Relaxed surfaces of NaTe2CuRbLi (P4mm)

Miller indices refer to the conventional cell with roughly a = 4.5 Å, c = 14.7 Å. A slab's termination, or an adsorbate's site, needn't be the most stable one. Unless it was free, the lattice is the bulk crystal's, which may come from another functional.

A (001) slab (2 Cu, 2 Li, 2 Na, 2 Rb and 4 Te atoms), relaxed in r2SCAN+rVV10 with the first 4 atoms held:
12
Lattice="4.4991 0 0 0 4.4991 0 0 0 28.2511" pbc="T T F"
Te 0 0 12.396
Na 2.25 2.25 13.086
Na 0 0 15.429
Te 2.25 2.25 16.09
Rb 0 0 7.626
Te 2.25 2.25 9.08
Li 2.25 0 10.703
Li 0 2.25 10.703
Cu 2.25 0 17.578
Cu 0 2.25 17.578
Te 0 0 19.055
Rb 2.25 2.25 20.43

A (110) slab (8 Cu, 8 Li, 8 Na, 8 Rb and 16 Te atoms), relaxed in r2SCAN+rVV10 with the first 20 atoms held:
48
Lattice="6.3627 0 0 0 14.7494 0 0 0 28.6253" pbc="T T F"
Na 0 1.173 12.722
Te 3.181 1.834 12.722
Te 0 4.784 12.722
Rb 3.181 6.045 12.722
Rb 0 8.444 12.722
Te 3.181 9.775 12.722
Te 0 12.89 12.722
Na 3.181 13.58 12.722
Cu 1.591 3.291 14.313
Cu 4.772 3.291 14.313
Li 1.591 11.318 14.313
Li 4.772 11.318 14.313
Na 3.181 1.173 15.903
Te 0 1.834 15.903
Te 3.181 4.784 15.903
Rb 0 6.045 15.903
Rb 3.181 8.444 15.903
Te 0 9.775 15.903
Te 3.181 12.89 15.903
Na 0 13.58 15.903
Rb 0.366 6.32 7.865
Li 4.836 11.602 7.971
Te 0.236 1.92 9.094
Te 0.047 9.887 9.127
Cu 1.853 3.725 9.152
Te 3.728 5.234 9.22
Rb 3.218 8.683 9.289
Te 3.325 13.057 9.461
Na 3.508 1.387 9.617
Na 0.252 13.706 9.714
Cu 5.717 3.942 10.381
Li 1.648 11.321 10.971
Li 4.827 11.322 11.025
Cu 1.48 3.161 11.454
Cu 4.661 3.161 17.172
Li 1.646 11.322 17.6
Li 4.83 11.321 17.654
Cu 2.536 3.942 18.244
Na 3.434 13.706 18.911
Na 0.326 1.387 19.008
Te 0.144 13.057 19.164
Rb 0.036 8.683 19.336
Te 0.547 5.234 19.405
Te 3.417 1.92 19.532
Cu 5.034 3.725 19.474
Te 3.228 9.887 19.498
Li 1.654 11.602 20.655
Rb 3.547 6.32 20.76

A (114) slab (10 Cu, 10 Li, 10 Na, 10 Rb and 20 Te atoms), relaxed in r2SCAN+rVV10 with the first 24 atoms held:
60
Lattice="6.3627 0 0 0 19.4802 0 0 0 28.7858" pbc="T T F"
Rb 0 2.237 12.767
Na 0 12.056 12.835
Te 3.181 16.867 12.785
Cu 1.591 14.698 13.015
Cu 4.772 14.698 13.015
Te 3.181 7.681 13.263
Te 3.181 12.556 13.267
Li 1.591 5.452 13.441
Li 4.772 5.452 13.441
Te 3.181 3.245 13.637
Rb 0 17.823 13.61
Na 0 8.204 13.714
Rb 3.181 0.159 15.176
Na 3.181 9.977 15.244
Te 0 14.789 15.194
Cu 1.591 12.62 15.423
Cu 4.772 12.62 15.423
Te 0 5.603 15.672
Te 0 10.478 15.676
Li 1.591 3.374 15.85
Li 4.772 3.374 15.85
Te 0 1.167 16.046
Rb 3.181 15.745 16.018
Na 3.181 6.126 16.123
Rb 0 6.186 7.607
Te 3.181 11.84 8.204
Te 3.181 7.309 8.484
Li 1.79 9.618 8.544
Li 4.573 9.618 8.544
Na 0 12.348 8.533
Te 0 18.552 10.126
Rb 3.181 4.181 10.177
Na 3.181 14.005 10.342
Rb 3.181 0.116 10.455
Te 0 9.721 10.608
Te 0 14.332 10.815
Li 1.617 7.474 10.864
Li 4.746 7.474 10.864
Te 0 5.279 11.103
Cu 1.272 16.519 11.114
Cu 5.091 16.519 11.114
Na 3.181 10.378 11.199
Na 0 7.929 17.418
Te 3.181 12.682 17.665
Cu 1.352 10.721 17.966
Cu 5.011 10.721 17.966
Rb 0 17.519 17.95
Te 3.181 8.612 18.092
Li 1.788 1.25 18.204
Li 4.575 1.25 18.204
Te 3.181 3.607 18.197
Na 0 4.493 18.602
Rb 0 13.934 18.587
Te 3.181 18.488 18.634
Cu 1.253 8.815 19.728
Cu 5.11 8.815 19.728
Na 3.181 6.209 20.136
Te 0 11.002 20.285
Te 0 6.756 20.614
Rb 3.181 11.469 21.235

A (111) slab (8 Cu, 8 Li, 8 Na, 8 Rb and 16 Te atoms), relaxed in r2SCAN+rVV10 with the first 18 atoms held:
48
Lattice="6.3627 0 0 3.1813 15.0885 0 0 0 28.3393" pbc="T T F"
Rb 6.363 6.912 12.009
Te 3.181 8.214 12.289
Cu 1.591 1.54 12.477
Cu 4.772 1.54 12.477
Te 6.363 11.259 12.946
Na 3.181 11.933 13.092
Na 6.363 14.223 13.585
Te 3.181 14.869 13.725
Li 4.772 9.387 14.17
Li 7.953 9.387 14.17
Te 3.181 2.664 14.347
Rb 6.363 3.897 14.613
Rb 3.181 6.242 15.118
Te 6.363 7.543 15.399
Cu 1.591 0.869 15.587
Cu 4.772 0.869 15.587
Te 3.181 10.588 16.056
Na 6.363 11.262 16.201
Rb 6.335 4.734 7.699
Li 4.638 10.608 7.984
Te 3.161 3.619 8.109
Rb 3.079 7.358 8.567
Te 6.283 8.775 8.855
Te 3.224 11.936 9.692
Cu 1.939 2.279 9.936
Cu 4.422 2.29 9.925
Na 6.461 12.403 9.96
Na 3.201 14.885 10.428
Te 3.193 0.193 10.711
Li 7.979 9.966 10.85
Li 4.767 9.983 10.94
Te 6.362 3.315 11.17
Rb 3.185 4.754 11.544
Na 3.18 13.438 16.426
Te 6.365 14.25 16.813
Li 7.945 8.7 17.389
Te 6.343 2.268 17.451
Li 4.77 8.68 17.49
Cu 1.254 0.137 18.124
Cu 5.113 0.121 18.142
Rb 3.154 2.978 18.632
Rb 6.267 5.627 18.647
Te 3.102 6.826 18.828
Na 3.27 11.052 19.156
Te 6.411 10.119 19.286
Na 6.406 13.187 19.808
Te 3.21 13.979 19.982
Li 8.015 8.372 20.352

A (114) slab (16 Cu, 16 Li, 16 Na, 16 Rb and 32 Te atoms), relaxed in r2SCAN+rVV10 with the first 36 atoms held:
96
Lattice="6.3627 0 0 0 19.4802 0 0 0 36.012" pbc="T T F"
Rb 3.181 0.159 15.176
Na 3.181 9.977 15.244
Te 0 14.789 15.194
Cu 1.591 12.62 15.423
Cu 4.772 12.62 15.423
Te 0 5.603 15.672
Te 0 10.478 15.676
Li 1.591 3.374 15.85
Li 4.772 3.374 15.85
Te 0 1.167 16.046
Rb 3.181 15.745 16.018
Na 3.181 6.126 16.123
Te 3.181 12.711 17.603
Rb 0 17.561 17.585
Na 0 7.899 17.653
Cu 1.591 10.542 17.832
Cu 4.772 10.542 17.832
Te 3.181 3.525 18.081
Te 3.181 8.4 18.085
Li 1.591 1.296 18.258
Li 4.772 1.296 18.258
Rb 0 13.667 18.427
Na 0 4.047 18.531
Te 3.181 18.569 18.455
Te 0 10.633 20.011
Rb 3.181 15.482 19.994
Na 3.181 5.821 20.062
Cu 1.591 8.464 20.241
Cu 4.772 8.464 20.241
Te 0 1.447 20.489
Te 0 6.322 20.494
Li 1.591 18.698 20.667
Li 4.772 18.698 20.667
Rb 3.181 11.588 20.836
Na 3.181 1.969 20.94
Te 0 16.491 20.864
Rb 0 6.163 7.453
Te 3.181 11.842 8.161
Te 3.181 7.283 8.315
Li 1.804 9.6 8.445
Li 4.559 9.6 8.445
Na 0 12.307 8.433
Rb 3.181 4.147 10.024
Te 0 18.504 10.107
Na 3.181 13.998 10.329
Rb 3.181 0.061 10.405
Te 0 9.677 10.484
Li 1.619 7.431 10.703
Li 4.743 7.431 10.703
Te 0 14.257 10.732
Te 0 5.217 10.95
Cu 1.243 16.47 11.105
Cu 5.12 16.47 11.105
Na 3.181 10.394 11.157
Rb 0 2.051 12.489
Te 3.181 16.793 12.703
Na 0 11.859 12.771
Te 3.181 7.683 13.048
Cu 1.413 14.654 12.959
Cu 4.949 14.654 12.959
Li 1.581 5.382 13.272
Li 4.781 5.382 13.272
Te 3.181 12.614 13.278
Te 3.181 3.156 13.482
Na 0 8.178 13.577
Rb 0 17.953 13.691
Na 0 3.82 22.531
Te 3.181 8.517 22.468
Rb 0 13.308 22.586
Cu 1.355 6.483 22.798
Cu 5.008 6.483 22.798
Te 3.181 4.422 22.929
Te 3.181 18.827 22.885
Li 1.562 16.601 23.19
Li 4.801 16.601 23.19
Rb 0 9.611 23.44
Na 0 19.455 23.457
Te 3.181 14.386 23.554
Na 3.181 1.774 24.583
Te 0 6.517 25.086
Cu 1.856 4.565 25.235
Cu 4.507 4.565 25.235
Te 0 2.457 25.337
Rb 3.181 11.293 25.379
Te 0 16.902 25.515
Li 1.381 14.529 25.645
Li 4.982 14.529 25.645
Na 3.181 17.78 25.846
Rb 3.181 7.749 25.896
Te 0 12.284 26.087
Cu 1.937 2.629 26.956
Cu 4.425 2.629 26.956
Na 0 0.043 27.391
Te 3.181 4.806 27.581
Te 3.181 0.567 27.841
Rb 0 5.17 28.603
